Relaxed crystal structures

Cd7ZnTe8 (F-43m), relaxed in r2SCAN+rVV10:
{"group": "F-43m", "cell": {"a": 12.924}, "sites": [["Cd", "4a", 0, 0, 0], ["Cd", "24g", 0.0015, 0.25, 0.25], ["Zn", "4b", 0.5, 0.5, 0.5], ["Te", "16e", 0.3804, 0.3804, 0.3804], ["Te", "16e", 0.8749, 0.8749, 0.8749]]}

Zn3N2 (Ia-3), no spin, relaxed in r2SCAN+rVV10:
{"group": "Ia-3", "cell": {"a": 9.686}, "sites": [["Zn", "48e", 0.3982, 0.1506, 0.3737], ["N", "8b", 0.25, 0.25, 0.25], ["N", "24d", 0.9788, 0, 0.25]]}

Cd7ZnNHTe8 (P1), relaxed in r2SCAN+rVV10:
{"group": "P1", "cell": {"a": 9.298, "b": 9.253, "c": 9.372, "alpha": 58.48, "beta": 58.43, "gamma": 58.77}, "sites": [["Cd", "1a", 0, 0, 0], ["Cd", "1a", 0.4955, -0.0116, 0.018], ["Cd", "1a", -0.0072, 0.5007, -0.0021], ["Cd", "1a", 0.0067, 0.0048, 0.5049], ["Cd", "1a", 0.4927, 0.4891, -0.0367], ["Cd", "1a", 0.5225, 0.0015, 0.5203], ["Cd", "1a", -0.0258, 0.49, 0.503], ["Zn", "1a", 0.489, 0.538, 0.4873], ["Te", "1a", 0.3531, 0.3671, 0.3409], ["Te", "1a", 0.8438, 0.3839, 0.3756], ["Te", "1a", 0.3834, 0.8999, 0.3886], ["Te", "1a", 0.3711, 0.3729, 0.8383], ["Te", "1a", 0.8733, 0.8784, 0.8806], ["Te", "1a", 0.378, 0.8644, 0.8898], ["Te", "1a", 0.8659, 0.3778, 0.8751], ["Te", "1a", 0.8969, 0.869, 0.3778], ["N", "1a", 0.3994, 0.5655, 0.329], ["H", "1a", 0.2783, 0.6671, 0.3371]]}

Cd7ZnTe8 (F-43m), relaxed in r2SCANh:
{"group": "F-43m", "cell": {"a": 12.982}, "sites": [["Cd", "4a", 0, 0, 0], ["Cd", "24g", 0.0014, 0.25, 0.25], ["Zn", "4b", 0.5, 0.5, 0.5], ["Te", "16e", 0.3802, 0.3802, 0.3802], ["Te", "16e", 0.8747, 0.8747, 0.8747]]}
